Relaxed structures from a DFT study of these cases:
- tetrakis(dimethylamido)hafnium adsorbed on a full inhibitor layer of pyridine (bound by pyridine → C5H4N* + ½ H2; 4.6 per nm²) on bare Mo(110)
- the reaction Hf(NMe2)4 → C8H23HfN4* + H* (by C-H scission; Hf(NMe2)4 = tetrakis(dimethylamido)hafnium) at a full inhibitor layer of pyridine (bound by pyridine → C5H4N* + ½ H2; 4.6 per nm²) on bare Mo(110)
- the reaction [C5H4N]* + Hf(NMe2)4 → NMe2* + [C5H4N]Hf(NMe2)3* (Hf(NMe2)4 = tetrakis(dimethylamido)hafnium) at a full inhibitor layer of pyridine (bound by pyridine → C5H4N* + ½ H2; 4.6 per nm²) on bare Mo(110)
- the reaction Hf(NMe2)4 → Hf(NMe2)3* + NMe2* (Hf(NMe2)4 = tetrakis(dimethylamido)hafnium) at a full inhibitor layer of pyridine (bound by pyridine → C5H4N* + ½ H2; 4.6 per nm²) on bare Mo(110)
- tetrakis(dimethylamido)hafnium adsorbed on a full inhibitor layer of pyridine (bound by pyridine → C5H4N* + ½ H2; 4.6 per nm²), less one molecule per cell, on bare Mo(110)
- the reaction Hf(NMe2)4 → C8H23HfN4* + H* (by C-H scission; Hf(NMe2)4 = tetrakis(dimethylamido)hafnium) at a full inhibitor layer of pyridine (bound by pyridine → C5H4N* + ½ H2; 4.6 per nm²), less one molecule per cell, on bare Mo(110)
- the reaction [C5H4N]* + Hf(NMe2)4 → NMe2* + [C5H4N]Hf(NMe2)3* (Hf(NMe2)4 = tetrakis(dimethylamido)hafnium) at a full inhibitor layer of pyridine (bound by pyridine → C5H4N* + ½ H2; 4.6 per nm²), less one molecule per cell, on bare Mo(110)
- the reaction Hf(NMe2)4 → Hf(NMe2)3* + NMe2* (Hf(NMe2)4 = tetrakis(dimethylamido)hafnium) at a full inhibitor layer of pyridine (bound by pyridine → C5H4N* + ½ H2; 4.6 per nm²), less one molecule per cell, on bare Mo(110)

They can include metastable forms and reference structures, such as a clean host or a free molecule. Learned potentials proposed many of the starting structures, and made any amorphous part.

A slab (C38H48HfMo88N10), relaxed in r2SCAN+rVV10 with the first 44 atoms held:
185
Lattice="12.9631 0 0 -6.1003 11.8623 0 0 0 30" pbc="T T F"
Mo 6.482 0 6
Mo 9.15 0.539 6
Mo 11.819 1.078 6
Mo 1.525 1.618 6
Mo 4.194 2.157 6
Mo 6.863 2.696 6
Mo 9.532 3.235 6
Mo -0.762 3.774 6
Mo 1.906 4.314 6
Mo 4.575 4.853 6
Mo 7.244 5.392 6
Mo -3.05 5.931 6
Mo -0.381 6.47 6
Mo 2.288 7.01 6
Mo 4.957 7.549 6
Mo 7.625 8.088 6
Mo -2.669 8.627 6
Mo 0 9.166 6
Mo 2.669 9.706 6
Mo 5.338 10.245 6
Mo -4.957 10.784 6
Mo -2.288 11.323 6
Mo 0 0 8.223
Mo 2.669 0.539 8.223
Mo 5.338 1.078 8.223
Mo 8.007 1.618 8.223
Mo 10.676 2.157 8.223
Mo 0.381 2.696 8.223
Mo 3.05 3.235 8.223
Mo 5.719 3.774 8.223
Mo 8.388 4.314 8.223
Mo -1.906 4.853 8.223
Mo 0.763 5.392 8.223
Mo 3.431 5.931 8.223
Mo 6.1 6.47 8.223
Mo 8.769 7.01 8.223
Mo -1.525 7.549 8.223
Mo 1.144 8.088 8.223
Mo 3.813 8.627 8.223
Mo 6.482 9.166 8.223
Mo -3.813 9.706 8.223
Mo -1.144 10.245 8.223
Mo 1.525 10.784 8.223
Mo 4.194 11.323 8.223
Mo 6.459 0.009 10.444
Mo 11.813 1.087 10.43
Mo 1.551 1.616 10.44
Mo 4.195 2.178 10.431
Mo 6.89 2.68 10.437
Mo -0.74 3.769 10.436
Mo 2.263 7.038 10.405
Mo -2.666 8.616 10.446
Mo 9.142 0.526 10.472
Mo 9.551 3.241 10.483
Mo 1.915 4.338 10.459
Mo 4.587 4.85 10.465
Mo 7.243 5.361 10.478
Mo 9.892 5.938 10.461
Mo -0.393 6.463 10.479
Mo 4.973 7.538 10.496
Mo 7.581 8.077 10.497
Mo 0.002 9.188 10.466
Mo 2.674 9.69 10.454
Mo 5.331 10.251 10.471
Mo -4.969 10.767 10.455
Mo -2.294 11.325 10.459
Mo 2.655 0.578 12.572
Mo 5.341 1.091 12.59
Mo 7.991 1.646 12.622
Mo 10.684 2.13 12.609
Mo 0.39 2.713 12.567
Mo 5.729 3.806 12.634
Mo 8.423 4.291 12.641
Mo 0.776 5.42 12.633
Mo 3.37 5.9 12.611
Mo 8.783 7.008 12.595
Mo -1.524 7.58 12.609
Mo 1.13 8.069 12.62
Mo 3.787 8.623 12.567
Mo -3.822 9.736 12.636
Mo -1.159 10.237 12.606
Mo 4.18 11.318 12.622
Mo 6.818 11.842 12.584
Mo 3.069 3.176 12.68
Mo -1.88 4.821 12.699
Mo 1.539 10.823 12.661
Mo 6.081 6.453 12.829
Mo 6.548 9.152 12.793
C -1.08 3.094 14.233
C 4.011 4.717 14.243
C -2.626 6.513 14.226
C 3.082 10.162 14.231
N -4.334 11.268 14.213
C 6.879 0.453 14.252
N -0.241 4.257 14.286
N 9.571 5.309 14.31
N 2.134 9.096 14.297
C 7.412 10.538 14.333
N -0.331 11.413 14.265
N 5.4 4.943 14.395
N 6.274 7.791 14.524
H 4.167 7.791 14.82
H 8.355 7.843 14.871
C 3.387 3.687 15.013
H 3.226 0.607 15.09
H 2.311 3.7 15.15
C 2.272 0.125 15.279
H 11.007 1.538 15.42
C 7.429 7.638 15.411
C 5.1 7.73 15.387
H -1.638 8.031 15.393
H -1.72 10.334 15.379
H 4.241 11.524 15.418
C 7.38 0.845 15.528
H 8.228 1.525 15.539
C 11.594 2.448 15.47
H 8.918 3.754 15.521
C 0.189 4.706 15.522
C 9.389 4.729 15.55
H 0.817 5.591 15.487
C -2.189 7.096 15.456
H 0.989 7.852 15.512
C 1.731 8.644 15.538
C 3.548 10.691 15.467
C -0.855 10.984 15.467
H 7.077 4.56 15.585
C 6.791 10.626 15.611
C 5.99 4.57 15.695
H 5.872 10.082 15.742
H 7.468 6.639 15.849
C 4.182 2.921 15.938
H 5.076 6.758 15.896
C 5.456 3.304 16.217
H 7.384 8.356 16.237
H 5.112 8.504 16.156
H 3.761 2.053 16.433
C 1.621 0.233 16.472
C -5.687 11.388 16.644
C 6.878 0.354 16.701
C -0.918 2.915 16.673
C -0.122 4.082 16.69
C 9.795 5.307 16.711
C -2.464 6.536 16.671
C 2.212 9.145 16.708
C 3.151 10.204 16.679
C -0.326 11.334 16.669
H 6.075 2.678 16.849
H 3.316 6.515 17.077
H 2.215 5.149 17.163
H 2.041 0.843 17.262
H 7.31 0.647 17.649
H -1.145 2.388 17.592
H 0.247 4.49 17.622
H 9.613 4.794 17.645
H -2.144 7.016 17.589
H 1.847 8.742 17.644
H 3.538 10.624 17.601
H -0.769 10.946 17.578
H 6.733 11.445 17.582
H 8.037 2.865 17.794
C 2.824 5.825 17.772
Hf 5.692 5.2 17.929
H 8.1 8.176 18.313
H 5.782 9.093 18.264
H 2.154 6.43 18.404
N 6.308 7.062 18.54
H 4.421 7.993 18.533
N 3.786 5.096 18.566
H 8.313 6.48 18.767
C 5.456 8.195 18.815
C 7.911 3.058 18.863
H 2.555 3.428 18.941
C 7.675 7.355 18.912
N 6.892 4.047 19.099
H 8.888 3.381 19.258
H 7.677 2.101 19.356
C 3.159 4.176 19.481
H 5.467 8.457 19.886
H 7.747 7.656 19.97
H 3.91 3.638 20.064
H 2.488 4.693 20.184
C 6.793 4.374 20.511
H 6.037 5.148 20.678
H 7.746 4.754 20.909
H 6.509 3.496 21.11

A slab (C38H48HfMo88N10), relaxed in r2SCAN+rVV10 with the first 44 atoms held:
185
Lattice="12.9631 0 0 -6.1003 11.8623 0 0 0 30" pbc="T T F"
Mo 6.482 0 6
Mo 9.15 0.539 6
Mo 11.819 1.078 6
Mo 1.525 1.618 6
Mo 4.194 2.157 6
Mo 6.863 2.696 6
Mo 9.532 3.235 6
Mo -0.762 3.774 6
Mo 1.906 4.314 6
Mo 4.575 4.853 6
Mo 7.244 5.392 6
Mo -3.05 5.931 6
Mo -0.381 6.47 6
Mo 2.288 7.01 6
Mo 4.957 7.549 6
Mo 7.625 8.088 6
Mo -2.669 8.627 6
Mo 0 9.166 6
Mo 2.669 9.706 6
Mo 5.338 10.245 6
Mo -4.957 10.784 6
Mo -2.288 11.323 6
Mo 0 0 8.223
Mo 2.669 0.539 8.223
Mo 5.338 1.078 8.223
Mo 8.007 1.618 8.223
Mo 10.676 2.157 8.223
Mo 0.381 2.696 8.223
Mo 3.05 3.235 8.223
Mo 5.719 3.774 8.223
Mo 8.388 4.314 8.223
Mo -1.906 4.853 8.223
Mo 0.763 5.392 8.223
Mo 3.431 5.931 8.223
Mo 6.1 6.47 8.223
Mo 8.769 7.01 8.223
Mo -1.525 7.549 8.223
Mo 1.144 8.088 8.223
Mo 3.813 8.627 8.223
Mo 6.482 9.166 8.223
Mo -3.813 9.706 8.223
Mo -1.144 10.245 8.223
Mo 1.525 10.784 8.223
Mo 4.194 11.323 8.223
Mo 6.458 0.005 10.444
Mo 11.813 1.088 10.431
Mo 1.55 1.61 10.434
Mo 4.191 2.176 10.431
Mo 6.889 2.678 10.447
Mo -0.739 3.77 10.433
Mo 2.26 7.039 10.405
Mo 2.674 9.687 10.448
Mo 9.141 0.529 10.471
Mo 9.552 3.242 10.486
Mo 1.913 4.333 10.458
Mo 4.587 4.856 10.465
Mo 7.243 5.36 10.479
Mo 9.892 5.938 10.463
Mo -0.394 6.463 10.479
Mo 4.974 7.536 10.498
Mo 7.58 8.08 10.497
Mo -2.664 8.616 10.452
Mo 0.005 9.189 10.471
Mo 5.332 10.252 10.474
Mo -4.971 10.763 10.462
Mo -2.295 11.321 10.461
Mo 2.649 0.569 12.566
Mo 5.341 1.061 12.59
Mo 7.994 1.64 12.614
Mo 10.693 2.13 12.61
Mo 0.4 2.716 12.561
Mo 3.078 3.185 12.646
Mo 5.743 3.779 12.629
Mo 0.779 5.426 12.628
Mo 3.354 5.911 12.602
Mo 8.777 7.009 12.597
Mo -1.521 7.582 12.612
Mo 1.131 8.078 12.621
Mo 3.791 8.625 12.565
Mo -3.82 9.73 12.642
Mo -1.171 10.227 12.628
Mo 4.188 11.325 12.622
Mo 6.825 11.832 12.589
Mo 8.421 4.292 12.656
Mo -1.883 4.819 12.704
Mo 1.552 10.818 12.659
Mo 6.084 6.471 12.823
Mo 6.538 9.144 12.817
C 6.859 0.383 14.248
C -1.073 3.11 14.23
C 3.97 4.698 14.239
C -2.654 6.507 14.219
C 3.135 10.16 14.224
N -4.371 11.34 14.22
N -0.206 4.25 14.27
N 5.384 4.995 14.322
N 9.575 5.284 14.327
N 2.119 9.159 14.283
C 7.433 10.522 14.347
N -0.403 11.411 14.309
N 6.252 7.761 14.582
H 4.148 7.633 14.917
H 8.34 7.801 14.935
H 3.102 0.784 15.098
H 2.35 3.608 15.126
C 3.427 3.741 15.119
C 2.199 0.212 15.294
C 6.118 4.397 15.333
H -1.656 8.05 15.341
H 11.006 1.572 15.441
H 7.141 4.734 15.411
H 0.959 5.528 15.434
C -2.152 7.086 15.424
H 4.366 11.461 15.409
C 7.351 0.878 15.488
H 8.245 1.497 15.457
C 11.648 2.446 15.469
C 0.315 4.654 15.487
C 7.408 7.595 15.465
C 5.091 7.651 15.472
H 0.83 8.054 15.491
C 1.615 8.804 15.521
H -1.824 10.458 15.49
C 3.587 10.707 15.458
C -0.958 11.11 15.532
H 8.966 3.735 15.578
C 9.465 4.698 15.576
C 6.822 10.555 15.635
H 5.934 9.96 15.762
H 7.442 6.589 15.891
H 5.146 6.716 16.047
C 4.184 3.125 16.194
C 5.59 3.502 16.229
H 5.054 8.464 16.207
H 7.367 8.297 16.31
C 1.571 0.241 16.5
H 3.942 2.097 16.468
C -0.746 2.846 16.647
C 0.096 3.981 16.648
C -2.305 6.488 16.644
C 6.775 0.564 16.689
C 9.97 5.252 16.709
C 2.041 9.36 16.685
C 3.066 10.336 16.664
C -5.689 11.319 16.677
C -0.458 11.58 16.709
H 6.277 2.985 16.892
H 2.944 6.454 17.043
H 1.967 0.866 17.289
H 0.6 4.313 17.547
H -1.921 6.953 17.545
H 7.189 0.946 17.616
H -0.92 2.288 17.56
H 9.851 4.729 17.649
H 1.277 6.489 17.618
H 1.57 9.063 17.612
H 3.422 10.783 17.586
H -0.933 11.291 17.639
H 6.741 11.324 17.622
H 7.439 4.694 17.887
C 2.325 6.415 17.952
H 7.574 6.439 18.12
Hf 4.308 4.277 18.211
H 2.55 7.321 18.534
C 7.196 5.508 18.57
N 2.575 5.213 18.713
N 5.777 5.565 18.825
H 2.581 2.194 18.878
H 3.665 0.824 19.177
H 5.746 7.644 19.221
C 3.389 1.831 19.527
N 4.508 2.75 19.503
H 7.765 5.35 19.501
H 0.673 5.116 19.636
C 5.473 6.687 19.694
C 1.746 5.129 19.89
H 4.409 6.721 19.935
H 5.971 1.381 20.172
C 5.56 2.373 20.416
H 6.372 3.101 20.372
H 2.968 1.73 20.538
H 1.971 4.224 20.456
H 1.9 5.992 20.558
H 6.031 6.625 20.641
H 5.2 2.326 21.454

A slab (C30H24Mo88N6), relaxed in r2SCAN+rVV10 with the first 44 atoms held:
148
Lattice="12.9631 0 0 -6.1003 11.8623 0 0 0 25" pbc="T T F"
Mo 6.482 0 6
Mo 9.15 0.539 6
Mo 11.819 1.078 6
Mo 1.525 1.618 6
Mo 4.194 2.157 6
Mo 6.863 2.696 6
Mo 9.532 3.235 6
Mo -0.762 3.774 6
Mo 1.906 4.314 6
Mo 4.575 4.853 6
Mo 7.244 5.392 6
Mo -3.05 5.931 6
Mo -0.381 6.47 6
Mo 2.288 7.01 6
Mo 4.957 7.549 6
Mo 7.625 8.088 6
Mo -2.669 8.627 6
Mo 0 9.166 6
Mo 2.669 9.706 6
Mo 5.338 10.245 6
Mo -4.957 10.784 6
Mo -2.288 11.323 6
Mo 0 0 8.223
Mo 2.669 0.539 8.223
Mo 5.338 1.078 8.223
Mo 8.007 1.618 8.223
Mo 10.676 2.157 8.223
Mo 0.381 2.696 8.223
Mo 3.05 3.235 8.223
Mo 5.719 3.774 8.223
Mo 8.388 4.314 8.223
Mo -1.906 4.853 8.223
Mo 0.763 5.392 8.223
Mo 3.431 5.931 8.223
Mo 6.1 6.47 8.223
Mo 8.769 7.01 8.223
Mo -1.525 7.549 8.223
Mo 1.144 8.088 8.223
Mo 3.813 8.627 8.223
Mo 6.482 9.166 8.223
Mo -3.813 9.706 8.223
Mo -1.144 10.245 8.223
Mo 1.525 10.784 8.223
Mo 4.194 11.323 8.223
Mo 11.803 1.094 10.442
Mo 1.536 1.601 10.446
Mo 4.18 2.169 10.445
Mo 2.275 7.018 10.448
Mo 4.969 7.519 10.449
Mo 7.606 8.101 10.445
Mo 2.687 9.677 10.427
Mo -4.958 10.785 10.449
Mo 6.462 0 10.459
Mo 9.144 0.528 10.481
Mo 6.882 2.679 10.457
Mo 9.543 3.249 10.486
Mo -0.75 3.769 10.456
Mo 1.904 4.323 10.469
Mo 4.577 4.843 10.452
Mo 7.248 5.379 10.471
Mo -3.06 5.95 10.453
Mo -0.387 6.467 10.486
Mo -2.644 8.627 10.456
Mo 0.018 9.182 10.49
Mo 5.334 10.244 10.463
Mo -2.285 11.321 10.48
Mo 2.617 0.56 12.619
Mo 5.357 1.045 12.612
Mo 8.014 1.667 12.623
Mo 10.696 2.158 12.631
Mo 0.384 2.727 12.591
Mo 3.096 3.202 12.622
Mo 5.736 3.763 12.634
Mo 8.388 4.297 12.635
Mo 0.78 5.422 12.642
Mo 3.4 5.899 12.62
Mo 6.071 6.478 12.603
Mo 8.757 7.01 12.598
Mo -1.534 7.565 12.644
Mo 1.143 8.083 12.637
Mo 3.833 8.633 12.587
Mo 6.51 9.152 12.62
Mo -3.805 9.701 12.626
Mo 4.188 11.341 12.634
Mo 6.835 11.84 12.596
Mo -1.911 4.86 12.698
Mo -1.199 10.223 12.682
Mo 1.587 10.802 12.683
C 6.83 0.193 14.238
C -1.165 3.272 14.25
C 4.092 4.355 14.245
C 3.233 10.121 14.237
C 7.584 10.28 14.238
N -0.108 4.233 14.289
N 5.114 5.354 14.257
N 9.319 5.461 14.278
C -2.659 6.494 14.256
N 2.173 9.165 14.276
N -4.63 11.496 14.293
N -0.565 11.474 14.364
H 8.347 1.313 15.302
C 7.341 0.904 15.37
H 8.077 4.234 15.424
H 6.373 6.567 15.395
H 6.559 8.817 15.446
C 1.606 0.275 15.511
H 2.152 1.209 15.466
H 10.579 1.99 15.482
C 11.37 2.735 15.504
H 2.881 3.116 15.524
C 3.655 3.877 15.522
C 0.423 4.603 15.511
C 8.822 5.022 15.493
H 1.226 5.331 15.455
C 5.593 5.817 15.473
C -2.271 7.038 15.522
H -1.556 7.855 15.511
H 0.916 7.991 15.457
C 1.726 8.712 15.508
C 7.108 9.754 15.479
C 3.788 10.53 15.492
H 4.621 11.229 15.464
H -2.18 11.037 15.598
C -1.236 11.568 15.561
C 6.628 1.017 16.534
C 5.366 0.383 16.635
C -1.046 3.12 16.694
C -0.013 4.09 16.692
C 4.152 4.348 16.701
C 5.15 5.356 16.669
C 9.227 5.536 16.683
C -2.778 6.581 16.704
C 2.252 9.13 16.687
C 3.321 10.064 16.685
C 7.293 10.398 16.67
C -4.977 11.634 16.678
H 7.037 1.56 17.378
H 1.271 0.331 17.593
H 4.793 0.413 17.553
H 11.571 2.686 17.625
H 3.794 3.958 17.646
H 0.448 4.425 17.613
H 8.795 5.149 17.597
H 5.572 5.763 17.579
H -2.466 7.02 17.644
H 1.854 8.734 17.612
H 6.908 9.975 17.591
H 3.766 10.391 17.617

A slab (C38H48HfMo88N10), relaxed in r2SCAN+rVV10 with the first 44 atoms held:
185
Lattice="12.9631 0 0 -6.1003 11.8623 0 0 0 30" pbc="T T F"
Mo 6.482 0 6
Mo 9.15 0.539 6
Mo 11.819 1.078 6
Mo 1.525 1.618 6
Mo 4.194 2.157 6
Mo 6.863 2.696 6
Mo 9.532 3.235 6
Mo -0.762 3.774 6
Mo 1.906 4.314 6
Mo 4.575 4.853 6
Mo 7.244 5.392 6
Mo -3.05 5.931 6
Mo -0.381 6.47 6
Mo 2.288 7.01 6
Mo 4.957 7.549 6
Mo 7.625 8.088 6
Mo -2.669 8.627 6
Mo 0 9.166 6
Mo 2.669 9.706 6
Mo 5.338 10.245 6
Mo -4.957 10.784 6
Mo -2.288 11.323 6
Mo 0 0 8.223
Mo 2.669 0.539 8.223
Mo 5.338 1.078 8.223
Mo 8.007 1.618 8.223
Mo 10.676 2.157 8.223
Mo 0.381 2.696 8.223
Mo 3.05 3.235 8.223
Mo 5.719 3.774 8.223
Mo 8.388 4.314 8.223
Mo -1.906 4.853 8.223
Mo 0.763 5.392 8.223
Mo 3.431 5.931 8.223
Mo 6.1 6.47 8.223
Mo 8.769 7.01 8.223
Mo -1.525 7.549 8.223
Mo 1.144 8.088 8.223
Mo 3.813 8.627 8.223
Mo 6.482 9.166 8.223
Mo -3.813 9.706 8.223
Mo -1.144 10.245 8.223
Mo 1.525 10.784 8.223
Mo 4.194 11.323 8.223
Mo 11.8 1.099 10.414
Mo 1.545 1.603 10.435
Mo 4.195 2.173 10.442
Mo 6.916 2.691 10.435
Mo -0.757 3.765 10.436
Mo 1.911 4.313 10.444
Mo 4.591 4.858 10.445
Mo 2.273 7.019 10.425
Mo 4.974 7.524 10.444
Mo 2.688 9.685 10.409
Mo 5.339 10.253 10.445
Mo -4.963 10.81 10.448
Mo 9.142 0.526 10.475
Mo 9.558 3.247 10.486
Mo 7.266 5.394 10.505
Mo 9.892 5.93 10.539
Mo -0.39 6.444 10.463
Mo 7.609 8.104 10.467
Mo -2.682 8.624 10.453
Mo 0.016 9.18 10.492
Mo -2.3 11.307 10.508
Mo 0.343 11.845 10.465
Mo 0.384 2.736 12.542
Mo 3.836 8.665 12.55
Mo 2.63 0.611 12.607
Mo 5.362 1.058 12.615
Mo 8.001 1.642 12.582
Mo 10.7 2.177 12.623
Mo 3.075 3.209 12.595
Mo 5.733 3.716 12.622
Mo 0.798 5.391 12.577
Mo 3.405 5.883 12.568
Mo -1.409 7.563 12.607
Mo 1.199 8.096 12.601
Mo 6.446 9.172 12.592
Mo 4.176 11.375 12.605
Mo 6.816 11.849 12.558
Mo 6.058 6.543 12.678
Mo 1.562 10.79 12.703
Mo 8.31 4.269 12.844
Mo -1.979 4.861 12.803
Mo 8.689 6.977 12.818
Mo -3.826 9.571 12.758
Mo -1.299 10.245 12.828
N -0.065 4.217 14.232
C 4.441 4.402 14.197
C 3.272 10.158 14.21
C -5.349 10.576 14.206
C 6.805 0.081 14.302
C -1.058 3.181 14.25
N 4.684 5.818 14.298
C -2.289 6.371 14.342
N 2.26 9.145 14.265
N -4.675 11.83 14.291
N -0.681 11.647 14.402
C -3.754 8.31 14.694
N 8.05 4.173 14.831
N 9.385 6.864 14.83
C -1.175 7.202 14.778
C -1.291 8.643 14.777
C -2.61 9.261 14.753
H 9.346 2.567 15.108
H -0.241 6.738 15.066
H 6.813 5.824 15.176
H -0.484 9.207 15.233
H 3.924 2.653 15.346
H 1.37 5.294 15.302
H 8.371 8.604 15.323
H 6.38 9.209 15.344
H 8.498 0.741 15.444
H 1.906 1.633 15.44
C 3.951 3.736 15.365
C 0.578 4.558 15.409
C 4.244 6.48 15.423
H 4.403 7.553 15.408
C 6.974 10.119 15.404
H 4.647 11.304 15.402
H 3.656 0.032 15.48
C 4.724 0.181 15.521
C 7.427 0.607 15.472
C 1.438 0.654 15.483
H 11.079 1.647 15.516
C -1.239 2.518 15.503
H 1.193 7.835 15.491
C 1.908 8.646 15.509
H -2.774 10.06 15.468
C 3.852 10.566 15.452
C 8.89 3.364 15.682
C 7.225 4.966 15.697
H 9.689 3.979 16.119
H 6.413 4.372 16.142
H 8.309 2.926 16.503
C 3.629 4.422 16.509
C 3.727 5.835 16.512
H 6.519 7.446 16.486
C 0.931 0.141 16.638
C 5.329 0.699 16.627
C 6.73 0.879 16.62
C 0.291 3.986 16.606
H 7.817 5.338 16.551
C 7.089 10.776 16.596
C -0.642 2.927 16.658
C 2.438 9.085 16.679
C 3.455 10.071 16.659
Hf -3.296 6.998 17.046
H -0.287 7.802 17.332
H 3.304 3.889 17.395
H 3.438 6.419 17.376
H -0.4 9.562 17.426
H 4.725 0.968 17.485
H 7.241 1.236 17.507
H 0.833 4.31 17.483
H 6.611 10.385 17.486
H 1.025 0.706 17.556
H -0.837 2.407 17.589
C 6.575 7.425 17.573
H 2.101 8.642 17.608
H 3.914 10.415 17.579
N -2.202 8.529 17.825
H 6.019 6.537 17.909
C -0.759 8.624 17.874
H -2.469 10.62 17.883
N 7.943 7.397 18.023
H 6.038 8.308 17.954
N -2.648 5.45 18.22
H 8.421 4.518 18.358
H -3.875 9.675 18.389
C -2.787 9.717 18.422
H -0.657 6.09 18.507
H 9.796 3.437 18.619
C 9.421 4.459 18.789
H -0.392 8.598 18.913
C -1.412 5.459 18.974
H -0.99 4.447 19.053
C 8.011 7.449 19.474
H -2.471 9.836 19.471
H 9.045 7.39 19.821
H 9.325 4.596 19.877
H 7.448 6.623 19.93
H 7.583 8.389 19.853
H -1.57 5.823 20.003

A slab (C38H48HfMo88N10), relaxed in r2SCAN+rVV10 with the first 44 atoms held:
185
Lattice="12.9631 0 0 -6.1003 11.8623 0 0 0 30" pbc="T T F"
Mo 6.482 0 6
Mo 9.15 0.539 6
Mo 11.819 1.078 6
Mo 1.525 1.618 6
Mo 4.194 2.157 6
Mo 6.863 2.696 6
Mo 9.532 3.235 6
Mo -0.762 3.774 6
Mo 1.906 4.314 6
Mo 4.575 4.853 6
Mo 7.244 5.392 6
Mo -3.05 5.931 6
Mo -0.381 6.47 6
Mo 2.288 7.01 6
Mo 4.957 7.549 6
Mo 7.625 8.088 6
Mo -2.669 8.627 6
Mo 0 9.166 6
Mo 2.669 9.706 6
Mo 5.338 10.245 6
Mo -4.957 10.784 6
Mo -2.288 11.323 6
Mo 0 0 8.223
Mo 2.669 0.539 8.223
Mo 5.338 1.078 8.223
Mo 8.007 1.618 8.223
Mo 10.676 2.157 8.223
Mo 0.381 2.696 8.223
Mo 3.05 3.235 8.223
Mo 5.719 3.774 8.223
Mo 8.388 4.314 8.223
Mo -1.906 4.853 8.223
Mo 0.763 5.392 8.223
Mo 3.431 5.931 8.223
Mo 6.1 6.47 8.223
Mo 8.769 7.01 8.223
Mo -1.525 7.549 8.223
Mo 1.144 8.088 8.223
Mo 3.813 8.627 8.223
Mo 6.482 9.166 8.223
Mo -3.813 9.706 8.223
Mo -1.144 10.245 8.223
Mo 1.525 10.784 8.223
Mo 4.194 11.323 8.223
Mo 11.795 1.097 10.411
Mo 1.541 1.608 10.436
Mo 6.899 2.696 10.435
Mo -0.754 3.768 10.442
Mo 2.268 7.015 10.428
Mo 4.971 7.518 10.447
Mo 2.693 9.687 10.411
Mo 5.336 10.25 10.443
Mo -4.966 10.813 10.444
Mo 9.14 0.515 10.462
Mo 4.21 2.176 10.465
Mo 9.562 3.252 10.462
Mo 1.909 4.31 10.451
Mo 4.579 4.855 10.456
Mo 7.253 5.386 10.504
Mo -3.055 5.957 10.504
Mo -0.39 6.448 10.47
Mo 7.611 8.114 10.457
Mo -2.675 8.626 10.46
Mo 0.021 9.175 10.502
Mo -2.301 11.303 10.498
Mo 0.349 11.839 10.481
Mo 8.034 1.639 12.524
Mo 3.83 8.652 12.546
Mo 2.633 0.624 12.59
Mo 5.36 1.043 12.623
Mo 10.7 2.175 12.595
Mo 0.367 2.74 12.557
Mo 3.087 3.223 12.607
Mo 0.8 5.383 12.59
Mo 3.398 5.865 12.583
Mo -1.405 7.57 12.638
Mo 1.205 8.082 12.599
Mo 6.431 9.174 12.589
Mo 4.163 11.36 12.605
Mo 6.813 11.847 12.552
Mo 5.804 3.653 12.74
Mo 8.375 4.304 12.687
Mo 6.07 6.544 12.655
Mo -2.025 4.884 12.786
Mo 8.683 7.003 12.799
Mo -3.852 9.597 12.765
Mo -1.33 10.245 12.823
Mo 1.502 10.811 12.783
C -1.206 3.306 14.206
N -0.075 4.185 14.24
C 4.383 4.385 14.204
C 3.315 10.145 14.212
C -5.28 10.632 14.221
N 1.387 0.078 14.267
N 4.71 5.788 14.287
N 2.324 9.11 14.26
C -2.314 6.368 14.377
N 7.301 3.845 14.462
N -0.848 11.665 14.456
H 7.923 1.778 14.634
C 0.526 11.504 14.552
C -3.784 8.318 14.703
N 9.338 6.877 14.791
C -1.207 7.21 14.831
C -1.316 8.653 14.809
C -2.64 9.256 14.782
H 6.973 5.842 15.035
H -0.261 6.744 15.082
C 7.576 2.642 15.226
H 3.453 0.355 15.319
H 1.664 1.851 15.325
H 8.358 8.605 15.339
H -0.514 9.214 15.28
C 1.282 0.839 15.413
H 10.509 2.022 15.412
H 3.806 2.666 15.374
C 11.355 2.706 15.439
C 3.902 3.745 15.392
H 1.394 5.099 15.409
C 4.36 6.466 15.434
H 4.594 7.524 15.421
H 6.533 9.235 15.409
C 7.059 10.184 15.43
C 3.999 10.452 15.431
H 4.767 11.217 15.381
C 4.501 0.202 15.524
C 0.537 4.434 15.457
C 7.154 4.871 15.48
H 1.237 7.818 15.489
C 2.013 8.571 15.498
H -2.812 10.071 15.481
H 6.684 2.312 15.767
C 1.072 11.636 15.86
H 8.381 2.822 15.953
H 2.135 11.527 15.987
H 8.084 4.945 16.058
H 6.347 4.619 16.181
H 6.903 7.393 16.228
C 3.646 4.447 16.54
C 3.842 5.849 16.539
C 0.801 0.339 16.583
C -0.971 2.967 16.612
C 0.125 3.868 16.619
C 2.654 8.903 16.65
C 3.715 9.838 16.619
C 7.096 10.904 16.591
C 5.027 0.358 16.773
C 6.401 0.092 16.948
Hf -2.929 6.601 16.911
C 6.934 7.355 17.315
H 3.309 3.938 17.436
H 3.633 6.444 17.418
H -0.023 7.17 17.442
H 0.806 0.958 17.469
H 11.674 2.488 17.529
H 0.656 4.101 17.533
H -0.004 8.939 17.499
H 4.261 10.09 17.521
H 6.643 10.512 17.494
H 4.39 0.672 17.59
H 6.231 6.574 17.636
H 2.355 8.421 17.571
H 6.547 8.311 17.703
N 8.264 7.087 17.793
H 6.855 0.178 17.93
H 8.473 4.139 17.859
N -1.89 8.062 17.86
C -0.448 8.042 17.954
H -1.979 10.159 18.01
N 10.375 5.001 18.157
H 9.725 2.984 18.335
H -3.5 9.316 18.336
C 9.364 4.015 18.476
C -2.42 9.264 18.469
H -0.749 5.672 18.945
H -0.109 8.003 19.002
C -1.551 4.969 19.165
C 8.246 7.056 19.248
H -1.099 3.968 19.254
H 9.049 4.103 19.527
H -2.196 9.305 19.547
H 7.566 6.276 19.619
H 9.24 6.87 19.656
H 7.891 8.016 19.654
H -1.953 5.22 20.161
